Relaxed structures: I4/mmm Ca4As2O(101) on R-3c Al2O3(0001)

2 cells of Ca4As2O(101) on 4 of Al2O3(0001), with [010] along [1-210]; the film is strained by +4.8% and +2.7% in the plane and −1.2% along its normal. The learned potential PET-MAD placed the film on the substrate, for up to three pairs of terminations. DFT then relaxed up to 6 Å on each side of the interface, with the rest of the substrate held and the rest of the film rigid, and the same atoms of each slab alone.

The interface (64 Al, 24 As, 48 Ca and 108 O atoms), relaxed in r2SCAN+rVV10:
244
Lattice="4.7491 0 0 0 16.4512 0 0 0 56" pbc="T T F"
Al 0.001 2.742 7.12
Al 2.375 6.855 7.12
Al 0.001 10.968 7.12
Al 2.375 15.081 7.12
O 3.249 0.062 7.312
O 0.804 1.268 7.312
O 3.071 2.781 7.312
O 0.875 4.175 7.312
O 3.178 5.381 7.312
O 0.697 6.894 7.312
O 3.249 8.288 7.312
O 0.804 9.494 7.312
O 3.071 11.007 7.312
O 0.875 12.4 7.312
O 3.178 13.606 7.312
O 0.697 15.12 7.312
Al 2.375 1.37 8.195
Al 0 5.483 8.195
Al 2.375 9.595 8.195
Al 0 13.708 8.195
Al 0 0 8.458
Al 2.375 4.112 8.458
Al 0 8.225 8.458
Al 2.375 12.338 8.458
O 1.637 0.089 9.459
O 3.853 1.371 9.46
O 1.634 2.649 9.458
O 4.012 4.202 9.459
O 1.478 5.484 9.46
O 4.009 6.762 9.458
O 1.637 8.315 9.459
O 3.853 9.596 9.46
O 1.634 10.875 9.458
O 4.012 12.427 9.459
O 1.478 13.709 9.46
O 4.009 14.988 9.458
Al 0 2.741 10.334
Al 2.375 6.854 10.334
Al 0 10.967 10.334
Al 2.375 15.079 10.334
Al 2.374 1.371 10.79
Al 0 5.484 10.79
Al 2.374 9.597 10.79
Al 0 13.709 10.79
O 0.727 1.482 11.636
O 3.295 2.742 11.636
O 0.727 4.001 11.636
O 3.102 5.595 11.636
O 0.92 6.855 11.636
O 3.102 8.114 11.636
O 0.727 9.708 11.636
O 3.295 10.967 11.636
O 0.727 12.227 11.636
O 3.102 13.821 11.636
O 0.92 15.08 11.636
O 3.102 16.34 11.636
Al 0 0 12.474
Al 2.375 4.113 12.474
Al 0 8.226 12.474
Al 2.375 12.338 12.474
Al 0 2.742 12.957
Al 2.375 6.855 12.957
Al 0 10.967 12.957
Al 2.375 15.08 12.957
O 1.454 0 13.795
O 4.022 1.26 13.795
O 1.647 2.853 13.795
O 3.829 4.113 13.795
O 1.647 5.372 13.795
O 4.022 6.966 13.795
O 1.454 8.226 13.795
O 4.022 9.485 13.795
O 1.647 11.079 13.795
O 3.829 12.338 13.795
O 1.647 13.598 13.795
O 4.022 15.192 13.795
Al 2.375 1.371 14.633
Al 0 5.484 14.633
Al 2.375 9.596 14.633
Al 0 13.709 14.633
Al 0 0 15.115
Al 2.375 4.113 15.115
Al 0 8.226 15.115
Al 2.375 12.338 15.115
O 3.102 0.111 15.954
O 0.92 1.371 15.954
O 3.102 2.631 15.954
O 0.727 4.224 15.954
O 3.295 5.484 15.954
O 0.727 6.743 15.954
O 3.102 8.337 15.954
O 0.92 9.596 15.954
O 3.102 10.856 15.954
O 0.727 12.45 15.954
O 3.295 13.709 15.954
O 0.727 14.969 15.954
Al 0 2.742 16.791
Al 2.375 6.855 16.791
Al 0 10.967 16.791
Al 2.375 15.08 16.791
Al 2.375 1.371 17.274
Al 0 5.484 17.274
Al 2.375 9.596 17.274
Al 0 13.709 17.274
O 4.022 1.482 18.112
O 1.454 2.742 18.112
O 4.022 4.001 18.112
O 1.647 5.595 18.112
O 3.829 6.855 18.112
O 1.647 8.114 18.112
O 4.022 9.708 18.112
O 1.454 10.967 18.112
O 4.022 12.227 18.112
O 1.647 13.821 18.112
O 3.829 15.08 18.112
O 1.647 16.34 18.112
Al 0.009 -0.001 18.946
Al 2.377 4.108 18.947
Al 4.743 8.227 18.946
Al 2.369 12.343 18.95
Al 0.008 2.738 19.431
Al 2.359 6.85 19.433
Al 4.737 10.975 19.433
Al 2.393 15.083 19.428
O 3.313 0.009 20.274
O 0.766 1.27 20.274
O 3.113 2.843 20.277
O 0.904 4.112 20.283
O 3.105 5.375 20.291
O 0.703 6.95 20.288
O 3.252 8.232 20.279
O 0.703 9.5 20.275
O 3.087 11.067 20.297
O 0.908 12.349 20.285
O 3.125 13.601 20.278
O 0.757 15.181 20.263
Al 2.414 1.37 21.202
Al 4.736 5.474 21.223
Al 2.323 9.6 21.202
Al 0.021 13.72 21.202
Al 0.062 0.007 21.544
Al 2.373 4.11 21.552
Al 4.678 8.221 21.554
Al 2.379 12.343 21.564
O 1.657 0.106 22.425
O 3.926 1.339 22.436
O 1.71 2.674 22.439
O 1.448 5.419 22.428
O 1.526 8.358 22.399
O 3.793 9.551 22.441
O 1.541 13.693 22.439
O 4.124 15.016 22.394
O 3.961 4.179 22.474
O 3.959 6.786 22.46
O 1.602 10.937 22.47
O 3.974 12.451 22.464
Al 2.483 15.099 22.949
Al 0.073 2.733 23.014
Al 2.255 6.875 22.956
Al 4.668 10.947 23.012
Ca 2.526 1.431 24.332
Ca 2.21 9.652 24.342
Ca 4.461 5.42 24.399
Ca 0.24 13.635 24.365
As 1.986 6.978 25.347
As 2.732 15.204 25.339
As 0.193 2.665 25.551
As 4.54 10.886 25.554
Ca 0.569 16.311 26.943
Ca 4.153 8.093 26.953
Ca 1.357 5.198 27.476
Ca 3.373 13.427 27.47
O 3.742 5.167 27.737
O 0.989 13.393 27.741
Ca 3.7 2.991 28.412
Ca 1.03 11.22 28.415
As 1.3 8.19 29.182
As 3.431 16.415 29.18
Ca 3.553 6.078 29.719
Ca 1.178 14.304 29.719
As 1.177 4.011 30.327
As 3.552 12.237 30.327
Ca 1.182 1.082 31.115
Ca 3.556 9.308 31.115
Ca 1.178 6.735 31.866
O 3.553 6.734 31.866
O 1.178 14.96 31.866
Ca 3.553 14.96 31.866
Ca 3.551 4.162 32.619
Ca 1.177 12.388 32.619
As 3.554 1.235 33.406
As 1.18 9.461 33.406
Ca 3.553 7.395 34.011
Ca 1.178 15.62 34.011
As 1.177 5.328 34.619
As 3.552 13.554 34.619
Ca 1.182 2.399 35.407
Ca 3.556 10.625 35.407
Ca 1.178 8.052 36.159
O 3.553 8.051 36.158
O 1.178 16.277 36.158
Ca 3.553 16.277 36.159
Ca 3.551 5.479 36.911
Ca 1.177 13.705 36.911
As 3.554 2.552 37.698
As 1.18 10.778 37.698
Ca 1.178 0.486 38.304
Ca 3.553 8.712 38.304
As 1.177 6.645 38.911
As 3.552 14.871 38.911
Ca 1.182 3.716 39.7
Ca 3.556 11.942 39.7
O 1.178 1.142 40.45
Ca 3.553 1.143 40.451
Ca 1.178 9.369 40.451
O 3.553 9.368 40.45
Ca 3.551 6.796 41.203
Ca 1.177 15.022 41.203
As 3.554 3.869 41.99
As 1.18 12.095 41.99
Ca 1.178 1.803 42.596
Ca 3.553 10.029 42.596
As 1.177 7.962 43.203
As 3.552 16.188 43.203
Ca 1.182 5.033 43.992
Ca 3.556 13.258 43.992
Ca 3.554 2.524 44.718
O 1.179 2.551 44.719
Ca 1.179 10.749 44.718
O 3.554 10.777 44.719
Ca 3.555 8.154 45.416
Ca 1.181 16.38 45.416
As 3.551 5.235 46.218
As 1.177 13.461 46.218
Ca 1.179 2.879 46.985
Ca 3.554 11.105 46.985
As 3.55 1.079 47.354
As 1.175 9.305 47.354
Ca 1.179 6.248 47.754
Ca 3.553 14.474 47.754
O 1.172 4.269 48.802
O 3.547 12.495 48.802
Ca 3.553 3.779 48.898
Ca 1.178 12.004 48.898

The strained slab of I4/mmm Ca4As2O(101) alone (24 As, 48 Ca and 12 O atoms), relaxed in r2SCAN+rVV10:
84
Lattice="4.7491 0 0 0 16.4512 0 0 0 38.4" pbc="T T F"
Ca 3.537 1.434 7.118
Ca 1.17 9.66 7.118
As 1.171 6.941 7.543
As 3.544 15.165 7.543
Ca 3.55 5.134 7.656
Ca 1.174 13.358 7.655
As 1.162 2.735 8.352
As 3.545 10.96 8.352
Ca 3.55 8.038 9.394
Ca 1.168 16.264 9.394
O 3.547 5.333 9.941
O 1.173 13.558 9.941
Ca 1.174 5.387 9.969
Ca 3.55 13.612 9.969
Ca 3.552 2.939 10.705
Ca 1.182 11.165 10.704
As 1.172 8.175 11.555
As 3.545 16.4 11.555
Ca 3.547 6.076 12.104
Ca 1.172 14.302 12.104
As 1.171 4.009 12.712
As 3.546 12.235 12.712
Ca 1.176 1.08 13.5
Ca 3.55 9.306 13.5
Ca 1.173 6.733 14.251
O 3.547 6.732 14.251
O 1.173 14.958 14.251
Ca 3.547 14.959 14.251
Ca 3.546 4.16 15.004
Ca 1.171 12.386 15.004
As 3.549 1.234 15.791
As 1.174 9.459 15.791
Ca 3.547 7.393 16.396
Ca 1.172 15.619 16.396
As 1.171 5.326 17.004
As 3.546 13.552 17.004
Ca 1.176 2.397 17.792
Ca 3.55 10.623 17.792
Ca 1.173 8.05 18.543
O 3.547 8.049 18.543
O 1.173 16.275 18.543
Ca 3.547 16.275 18.543
Ca 3.546 5.477 19.296
Ca 1.171 13.703 19.296
As 3.549 2.55 20.083
As 1.174 10.776 20.083
Ca 1.172 0.484 20.688
Ca 3.547 8.71 20.688
As 1.171 6.643 21.296
As 3.546 14.869 21.296
Ca 1.176 3.714 22.084
Ca 3.55 11.94 22.084
O 1.173 1.14 22.835
Ca 3.547 1.141 22.835
Ca 1.173 9.367 22.835
O 3.547 9.366 22.835
Ca 3.546 6.794 23.588
Ca 1.171 15.02 23.588
As 3.549 3.867 24.375
As 1.174 12.093 24.375
Ca 1.172 1.801 24.98
Ca 3.547 10.027 24.98
As 1.171 7.96 25.588
As 3.546 16.186 25.588
Ca 1.176 5.031 26.376
Ca 3.55 13.257 26.376
O 1.173 2.549 27.103
Ca 3.548 2.522 27.103
Ca 1.173 10.747 27.103
O 3.548 10.775 27.103
Ca 3.55 8.152 27.801
Ca 1.175 16.378 27.801
As 3.546 5.233 28.602
As 1.171 13.459 28.602
Ca 1.173 2.877 29.37
Ca 3.548 11.103 29.37
As 3.544 1.077 29.739
As 1.17 9.303 29.739
Ca 1.173 6.246 30.139
Ca 3.548 14.472 30.139
O 1.166 4.268 31.187
O 3.541 12.493 31.187
Ca 3.547 3.777 31.282
Ca 1.173 12.002 31.282

The interface (64 Al, 24 As, 48 Ca and 108 O atoms), relaxed in r2SCAN+rVV10:
244
Lattice="4.7491 0 0 0 16.4512 0 0 0 56" pbc="T T F"
Al 0.001 2.742 7.261
Al 2.375 6.855 7.261
Al 0.001 10.968 7.261
Al 2.375 15.081 7.261
O 3.249 0.062 7.453
O 0.804 1.268 7.453
O 3.071 2.781 7.453
O 0.875 4.175 7.453
O 3.178 5.381 7.453
O 0.697 6.894 7.453
O 3.249 8.288 7.453
O 0.804 9.494 7.453
O 3.071 11.007 7.453
O 0.875 12.4 7.453
O 3.178 13.606 7.453
O 0.697 15.12 7.453
Al 2.375 1.37 8.336
Al 0 5.483 8.336
Al 2.375 9.595 8.336
Al 0 13.708 8.336
Al 0 0 8.599
Al 2.375 4.112 8.599
Al 0 8.225 8.599
Al 2.375 12.338 8.599
O 1.637 0.089 9.6
O 3.853 1.371 9.601
O 1.634 2.649 9.599
O 4.012 4.202 9.6
O 1.478 5.484 9.601
O 4.009 6.762 9.599
O 1.637 8.315 9.6
O 3.853 9.596 9.601
O 1.634 10.875 9.599
O 4.012 12.427 9.6
O 1.478 13.709 9.601
O 4.009 14.988 9.599
Al 0 2.741 10.475
Al 2.375 6.854 10.475
Al 0 10.967 10.475
Al 2.375 15.079 10.475
Al 2.374 1.371 10.931
Al 0 5.484 10.931
Al 2.374 9.597 10.931
Al 0 13.709 10.931
O 0.727 1.482 11.777
O 3.295 2.742 11.777
O 0.727 4.001 11.777
O 3.102 5.595 11.777
O 0.92 6.855 11.777
O 3.102 8.114 11.777
O 0.727 9.708 11.777
O 3.295 10.967 11.777
O 0.727 12.227 11.777
O 3.102 13.821 11.777
O 0.92 15.08 11.777
O 3.102 16.34 11.777
Al 0 0 12.615
Al 2.375 4.113 12.615
Al 0 8.226 12.615
Al 2.375 12.338 12.615
Al 0 2.742 13.098
Al 2.375 6.855 13.098
Al 0 10.967 13.098
Al 2.375 15.08 13.098
O 1.454 0 13.936
O 4.022 1.26 13.936
O 1.647 2.853 13.936
O 3.829 4.113 13.936
O 1.647 5.372 13.936
O 4.022 6.966 13.936
O 1.454 8.226 13.936
O 4.022 9.485 13.936
O 1.647 11.079 13.936
O 3.829 12.338 13.936
O 1.647 13.598 13.936
O 4.022 15.192 13.936
Al 2.375 1.371 14.774
Al 0 5.484 14.774
Al 2.375 9.596 14.774
Al 0 13.709 14.774
Al 0 0 15.256
Al 2.375 4.113 15.256
Al 0 8.226 15.256
Al 2.375 12.338 15.256
O 3.102 0.111 16.095
O 0.92 1.371 16.095
O 3.102 2.631 16.095
O 0.727 4.224 16.095
O 3.295 5.484 16.095
O 0.727 6.743 16.095
O 3.102 8.337 16.095
O 0.92 9.596 16.095
O 3.102 10.856 16.095
O 0.727 12.45 16.095
O 3.295 13.709 16.095
O 0.727 14.969 16.095
Al 0 2.742 16.933
Al 2.375 6.855 16.933
Al 0 10.967 16.933
Al 2.375 15.08 16.933
Al 2.375 1.371 17.415
Al 0 5.484 17.415
Al 2.375 9.596 17.415
Al 0 13.709 17.415
O 4.022 1.482 18.253
O 1.454 2.742 18.253
O 4.022 4.001 18.253
O 1.647 5.595 18.253
O 3.829 6.855 18.253
O 1.647 8.114 18.253
O 4.022 9.708 18.253
O 1.454 10.967 18.253
O 4.022 12.227 18.253
O 1.647 13.821 18.253
O 3.829 15.08 18.253
O 1.647 16.34 18.253
Al 4.748 0.003 19.09
Al 2.388 4.107 19.089
Al 4.741 8.224 19.089
Al 2.369 12.344 19.092
Al 0.024 2.749 19.562
Al 2.367 6.84 19.577
Al 4.73 10.978 19.568
Al 2.374 15.082 19.576
O 0.766 1.268 20.407
O 3.142 2.854 20.388
O 0.926 4.131 20.442
O 3.134 5.385 20.443
O 0.724 6.942 20.449
O 3.26 8.209 20.402
O 0.703 9.491 20.412
O 3.075 11.076 20.422
O 0.874 12.37 20.441
O 3.088 13.614 20.435
O 0.737 15.171 20.442
O 3.306 16.449 20.401
Al 2.424 1.361 21.302
Al 2.324 9.573 21.309
Al 0.026 5.489 21.422
Al 4.713 13.737 21.406
Al 2.437 4.154 21.679
Al 4.692 8.182 21.704
Al 2.318 12.387 21.696
Al 0.043 16.423 21.705
O 3.92 1.331 22.514
O 1.802 2.693 22.483
O 3.749 9.507 22.498
O 1.565 10.944 22.538
O 1.63 0.134 22.587
O 4.019 4.17 22.623
O 4.005 6.768 22.631
O 1.522 8.341 22.599
O 3.907 12.464 22.591
O 4.031 15.03 22.602
O 1.525 5.427 22.671
O 1.48 13.687 22.694
Al 0.16 2.685 22.96
Al 4.603 10.92 22.966
Al 2.347 6.904 23.232
Al 2.39 15.135 23.23
Ca 2.686 1.733 24.406
Ca 2.073 9.864 24.423
O 0.336 2.584 24.688
Ca 0.055 5.105 24.702
O 4.473 10.803 24.695
Ca 0.025 13.341 24.683
As 2.266 7.125 25.705
As 2.559 15.38 25.704
Ca 0.733 1.407 26.605
Ca 4.024 9.689 26.627
As 3.217 3.117 27.369
As 1.556 11.357 27.368
Ca 1.271 14.204 28.143
Ca 3.486 5.953 28.151
O 1.023 0.403 28.701
Ca 3.407 0.456 28.728
Ca 1.355 8.688 28.728
O 3.739 8.663 28.711
Ca 1.192 3.04 29.508
Ca 3.567 11.266 29.508
As 1.195 5.967 30.295
As 3.57 14.193 30.295
Ca 3.568 8.033 30.9
Ca 1.193 16.259 30.9
As 3.567 1.874 31.508
As 1.193 10.1 31.508
Ca 3.571 4.803 32.296
Ca 1.197 13.029 32.296
Ca 1.194 7.377 33.048
O 3.568 7.377 33.047
O 1.194 15.603 33.047
Ca 3.568 15.602 33.048
Ca 1.192 1.723 33.8
Ca 3.567 9.949 33.8
As 1.195 4.65 34.587
As 3.57 12.876 34.587
Ca 3.568 6.716 35.192
Ca 1.193 14.942 35.192
As 3.567 0.557 35.8
As 1.193 8.783 35.8
Ca 3.571 3.487 36.589
Ca 1.197 11.712 36.589
Ca 1.194 6.06 37.34
O 3.568 6.06 37.339
O 1.194 14.286 37.339
Ca 3.568 14.285 37.34
Ca 1.192 0.406 38.092
Ca 3.567 8.632 38.092
As 1.195 3.333 38.879
As 3.57 11.559 38.879
Ca 3.568 5.399 39.485
Ca 1.193 13.625 39.485
As 1.193 7.466 40.092
As 3.567 15.692 40.092
Ca 3.571 2.17 40.881
Ca 1.197 10.395 40.881
Ca 1.194 4.743 41.632
O 3.568 4.743 41.632
O 1.194 12.969 41.632
Ca 3.568 12.968 41.632
Ca 3.567 7.315 42.384
Ca 1.192 15.541 42.384
As 1.195 2.017 43.172
As 3.57 10.242 43.172
Ca 3.568 4.083 43.777
Ca 1.193 12.308 43.777
As 1.192 6.182 44.328
As 3.567 14.407 44.328
Ca 3.576 0.943 45.178
Ca 1.202 9.169 45.178
Ca 1.196 3.397 45.914
O 3.568 3.351 45.943
O 1.194 11.577 45.943
Ca 3.57 11.622 45.914
Ca 3.565 6.03 46.489
Ca 1.191 14.255 46.489
As 1.183 0.738 47.524
As 3.558 8.964 47.524
Ca 3.572 3.134 48.229
Ca 1.198 11.36 48.229
As 1.192 4.938 48.346
As 3.567 13.164 48.346
Ca 1.185 7.659 48.755
Ca 3.56 15.884 48.755

The strained slab of I4/mmm Ca4As2O(101) alone (24 As, 48 Ca and 12 O atoms), relaxed in r2SCAN+rVV10:
84
Lattice="4.7491 0 0 0 16.4512 0 0 0 38.4" pbc="T T F"
Ca 3.563 1.855 7.132
Ca 1.188 10.083 7.134
O 1.184 2.329 7.223
O 3.56 10.556 7.224
Ca 1.187 4.301 8.291
Ca 3.562 12.528 8.292
As 1.188 7.333 8.639
As 3.562 15.559 8.639
Ca 1.188 0.905 9.014
Ca 3.563 9.13 9.014
As 3.561 3.268 9.815
As 1.187 11.494 9.816
Ca 3.563 6.192 10.606
Ca 1.188 14.418 10.606
O 1.189 0.541 11.279
Ca 3.563 0.536 11.279
Ca 1.189 8.762 11.279
O 3.563 8.768 11.28
Ca 1.189 3.071 12.032
Ca 3.563 11.297 12.032
As 1.192 5.998 12.819
As 3.566 14.224 12.819
Ca 3.564 8.064 13.425
Ca 1.19 16.29 13.425
As 3.564 1.905 14.032
As 1.189 10.131 14.032
Ca 3.568 4.834 14.82
Ca 1.194 13.06 14.82
Ca 1.19 7.407 15.572
O 3.565 7.408 15.571
O 1.19 15.634 15.571
Ca 3.565 15.633 15.572
Ca 1.189 1.754 16.324
Ca 3.563 9.98 16.324
As 1.192 4.681 17.111
As 3.566 12.907 17.111
Ca 3.564 6.747 17.717
Ca 1.19 14.973 17.717
As 3.564 0.588 18.324
As 1.189 8.814 18.324
Ca 3.568 3.518 19.113
Ca 1.194 11.743 19.113
Ca 1.19 6.091 19.864
O 3.565 6.091 19.863
O 1.19 14.317 19.863
Ca 3.565 14.316 19.864
Ca 1.189 0.437 20.616
Ca 3.563 8.663 20.616
As 1.192 3.364 21.404
As 3.566 11.59 21.404
Ca 3.564 5.43 22.009
Ca 1.19 13.656 22.009
As 1.189 7.497 22.616
As 3.564 15.723 22.616
Ca 3.568 2.201 23.405
Ca 1.194 10.426 23.405
Ca 1.19 4.774 24.156
O 3.565 4.774 24.156
O 1.19 13 24.156
Ca 3.565 12.999 24.156
Ca 3.563 7.346 24.909
Ca 1.189 15.572 24.909
As 1.192 2.047 25.696
As 3.566 10.273 25.696
Ca 3.564 4.114 26.301
Ca 1.19 12.339 26.301
As 1.189 6.213 26.852
As 3.563 14.438 26.852
Ca 3.573 0.974 27.703
Ca 1.198 9.199 27.703
Ca 1.192 3.428 28.438
Ca 3.567 11.653 28.438
O 3.565 3.382 28.467
O 1.19 11.608 28.467
Ca 3.562 6.061 29.013
Ca 1.187 14.286 29.013
As 1.18 0.769 30.048
As 3.554 8.995 30.048
Ca 3.569 3.165 30.753
Ca 1.195 11.391 30.753
As 1.189 4.969 30.87
As 3.564 13.195 30.87
Ca 1.182 7.69 31.279
Ca 3.556 15.915 31.279
